Relaxed surfaces of Cd5OS4 (I-4m2)

Miller indices refer to the conventional cell with roughly a = 4.1 Å, c = 28.5 Å. A slab's termination, or an adsorbate's site, needn't be the most stable one. Unless it was free, the lattice is the bulk crystal's, which may come from another functional.

A (100) slab (30 Cd, 6 O and 24 S atoms), relaxed in r2SCAN:
60
Lattice="4.0927 0 0 0 27.639 0 0 0 24.6117" pbc="T T F"
S 2.046 1.365 6.843
S 2.046 12.453 6.99
S 2.046 18.496 7.068
S 2.046 22.958 7.089
Cd 0 6.392 7.325
O 2.046 6.954 7.388
Cd 0 0.196 7.534
Cd 0 11.258 7.633
Cd 0 17.276 7.702
Cd 0 21.855 7.869
Cd 2.046 2.887 8.854
S 0 4.375 8.943
Cd 2.046 13.842 9.091
Cd 2.046 24.486 9.077
S 0 25.99 9.212
S 0 9.407 9.293
S 0 15.342 9.283
Cd 2.046 7.925 9.352
Cd 2.046 19.591 9.35
O 0 20.515 9.562
S 2.046 1.417 11.022
Cd 0 5.695 11.096
O 2.046 6.711 11.184
S 2.046 12.389 11.241
Cd 0 27.562 11.232
S 2.046 23.096 11.275
Cd 0 10.882 11.403
S 2.046 18.124 11.42
Cd 0 16.635 11.502
Cd 0 21.585 11.506
Cd 2.046 2.816 13.11
Cd 2.046 7.765 13.106
S 0 4.305 13.192
Cd 2.046 24.701 13.209
S 0 9.277 13.337
Cd 2.046 13.743 13.379
O 0 20.53 13.428
S 0 26.208 13.37
Cd 2.046 19.514 13.516
S 0 15.237 13.589
O 2.046 6.696 15.05
S 2.046 1.523 15.329
Cd 0 5.771 15.261
Cd 0 21.744 15.26
S 2.046 23.227 15.318
S 2.046 12.171 15.4
Cd 0 0.023 15.52
Cd 0 10.666 15.535
S 2.046 18.194 15.668
Cd 0 16.707 15.758
Cd 2.046 8.035 16.742
Cd 2.046 3.456 16.91
Cd 2.046 25.077 16.978
Cd 2.046 14.016 17.078
O 0 20.774 17.224
Cd 2.046 20.211 17.287
S 0 4.677 17.544
S 0 9.139 17.523
S 0 26.273 17.621
S 0 15.184 17.769

A (1 1 10) slab (30 Cd, 6 O and 24 S atoms), relaxed in r2SCAN with the first 20 atoms held:
60
Lattice="5.7879 0 0 0 20.0089 0 0 0 25.033" pbc="T T F"
Cd 0 10.771 11.188
S 4.341 12.844 11.263
Cd 0 14.921 11.343
S 4.341 17.006 11.43
O 4.341 9.085 11.517
Cd 0 19.089 11.517
S 4.341 1.164 11.604
Cd 0 3.249 11.692
S 4.341 5.326 11.772
Cd 0 7.399 11.847
Cd 2.894 8.678 13.186
S 1.447 10.751 13.261
Cd 2.894 12.828 13.341
S 1.447 14.913 13.429
O 1.447 6.992 13.516
Cd 2.894 16.997 13.516
S 1.447 19.08 13.603
Cd 2.894 1.156 13.69
S 1.447 3.234 13.77
Cd 2.894 5.306 13.845
S 4.153 17.138 7.085
S 4.238 1.245 7.267
S 4.233 5.376 7.445
S 4.272 9.483 7.525
Cd 5.149 15.025 7.725
O 4.447 13.072 7.775
Cd 5.402 19.145 7.773
Cd 5.424 3.286 7.943
Cd 5.435 7.406 8.113
Cd 5.69 11.411 8.109
Cd 2.815 12.874 9.194
S 1.415 14.985 9.224
Cd 2.891 17.055 9.289
Cd 2.948 1.207 9.435
S 1.458 19.144 9.444
O 1.502 11.118 9.537
S 1.474 3.275 9.619
Cd 2.943 5.355 9.614
Cd 3.014 9.466 9.715
S 1.487 7.435 9.791
S 4.381 8.642 15.242
Cd 0.12 6.611 15.318
Cd 0.049 10.722 15.419
S 4.368 12.802 15.414
O 4.396 4.96 15.496
Cd 0.054 14.87 15.598
S 4.352 16.942 15.589
Cd 5.785 19.031 15.744
S 4.309 1.092 15.809
Cd 5.709 3.204 15.838
Cd 2.796 4.666 16.924
Cd 2.541 8.671 16.92
Cd 2.53 12.791 17.09
Cd 2.255 1.052 17.308
O 1.553 3.005 17.258
Cd 2.508 16.941 17.26
S 1.378 6.594 17.508
S 1.339 10.701 17.588
S 1.344 14.833 17.766
S 1.259 18.948 17.948

A (101) slab (15 Cd, 3 O and 12 S atoms), relaxed in r2SCAN with the first 10 atoms held:
30
Lattice="4.0927 0 0 -2.0463 13.9702 0 0 0 25.8692" pbc="T T F"
Cd 0 5.319 11.239
O 2.046 6.236 11.374
Cd 0 10.098 11.946
S 2.046 11.585 12.166
Cd 2.046 2.074 12.827
S 0 3.55 13.045
Cd 2.046 6.852 13.534
S 0 8.322 13.752
Cd 2.046 12.771 14.411
S 2.046 0.287 14.631
Cd 0 6.506 7.434
O 2.046 6.896 7.584
S 2.046 12.467 7.899
Cd 0 11.189 8.298
S 0 4.245 8.822
Cd 2.046 2.941 9.274
S 0 9.061 9.589
Cd 2.046 7.607 9.7
Cd 2.046 13.32 10.307
S 2.046 0.865 10.544
O 2.046 5.489 15.221
Cd 0 4.473 15.425
Cd 0 9.433 16.154
S 2.046 10.927 16.158
Cd 2.046 1.585 17.101
Cd 2.046 6.59 17.082
S 0 3.017 17.371
S 0 7.656 17.91
Cd 2.046 12.612 18.035
S 0 13.665 18.806

A (118) slab (50 Cd, 10 O and 40 S atoms), relaxed in r2SCAN with the first 38 atoms held:
100
Lattice="11.5759 0 0 2.894 18.0272 0 0 0 25.4725" pbc="T T F"
O 4.341 14.962 10.957
O 10.129 14.962 10.957
Cd 5.788 13.323 11.472
Cd 11.576 13.323 11.472
S 4.341 11.255 11.627
S 10.129 11.255 11.627
Cd 5.788 9.181 11.778
Cd 11.576 9.181 11.778
S 4.341 7.1 11.922
S 10.129 7.1 11.922
Cd 5.788 5.019 12.066
Cd 11.576 5.019 12.066
S 4.341 2.938 12.211
S 10.129 2.938 12.211
Cd 5.788 0.857 12.355
Cd 11.576 0.857 12.355
S 7.235 16.811 12.506
S 13.023 16.811 12.506
Cd 2.894 14.743 12.661
Cd 8.682 14.743 12.661
O 7.235 13.103 13.176
O 13.023 13.103 13.176
Cd 2.894 11.464 13.69
Cd 8.682 11.464 13.69
S 7.235 9.396 13.845
S 13.023 9.396 13.845
Cd 2.894 7.323 13.996
Cd 8.682 7.323 13.996
S 1.447 5.241 14.14
S 7.235 5.241 14.14
Cd 2.894 3.161 14.285
Cd 8.682 3.161 14.285
S 1.447 1.08 14.43
S 7.235 1.08 14.43
Cd 5.788 17.026 14.574
Cd 11.576 17.026 14.574
S 4.341 14.952 14.724
S 10.129 14.952 14.724
S 4.131 10.732 7.252
S 10.076 11.082 7.306
S 4.171 6.634 7.577
S 9.985 6.888 7.581
S 10.629 15.609 7.552
S 4.135 2.627 7.84
S 9.89 2.765 7.848
Cd 11.113 13.274 7.791
Cd 5.376 8.674 8.022
Cd 11.19 8.988 7.988
Cd 5.776 12.138 8.099
Cd 5.434 4.635 8.336
Cd 11.141 4.827 8.301
Cd 5.148 0.595 8.725
Cd 11.048 0.833 8.71
O 7.181 16.74 8.977
O 13.29 16.916 8.963
Cd 8.768 15.351 9.117
S 13.118 13.117 9.399
Cd 2.876 11.018 9.529
Cd 8.829 11.089 9.483
S 7.354 13.205 9.451
Cd 2.799 15.288 9.516
S 7.218 9.086 9.649
S 1.444 8.962 9.688
Cd 2.928 6.88 9.775
Cd 8.725 6.993 9.77
S 1.416 4.871 9.967
S 7.251 4.923 9.995
Cd 2.92 2.814 10.063
Cd 8.664 2.782 10.092
Cd 11.448 16.566 10.075
S 7.187 0.733 10.238
S 1.445 0.784 10.274
Cd 5.686 16.68 10.488
Cd 5.9 12.989 15.021
Cd 11.687 12.956 15.003
O 10.132 11.308 15.41
O 4.385 11.355 15.359
Cd 5.333 5.328 15.786
Cd 5.641 9.615 15.859
Cd 11.468 9.582 15.868
S 10.256 7.293 16.037
Cd 11.124 1.193 16.07
Cd 5.371 1.283 16.054
S 4.273 7.547 16.159
S 9.966 3.31 16.438
Cd 2.485 15.172 16.379
Cd 8.31 15.331 16.367
S 4.142 3.347 16.499
Cd 11.848 4.924 16.512
Cd 2.778 11.171 16.815
Cd 8.54 11.584 16.833
S 12.81 17.214 16.796
S 7.015 17.335 16.79
Cd 8.49 8.371 17.106
S 12.926 13.142 17.183
O 13.077 9.586 17.308
S 7.037 13.401 17.255
O 7.243 9.895 17.364
Cd 1.978 7.624 17.728
S 1.528 5.472 18.497
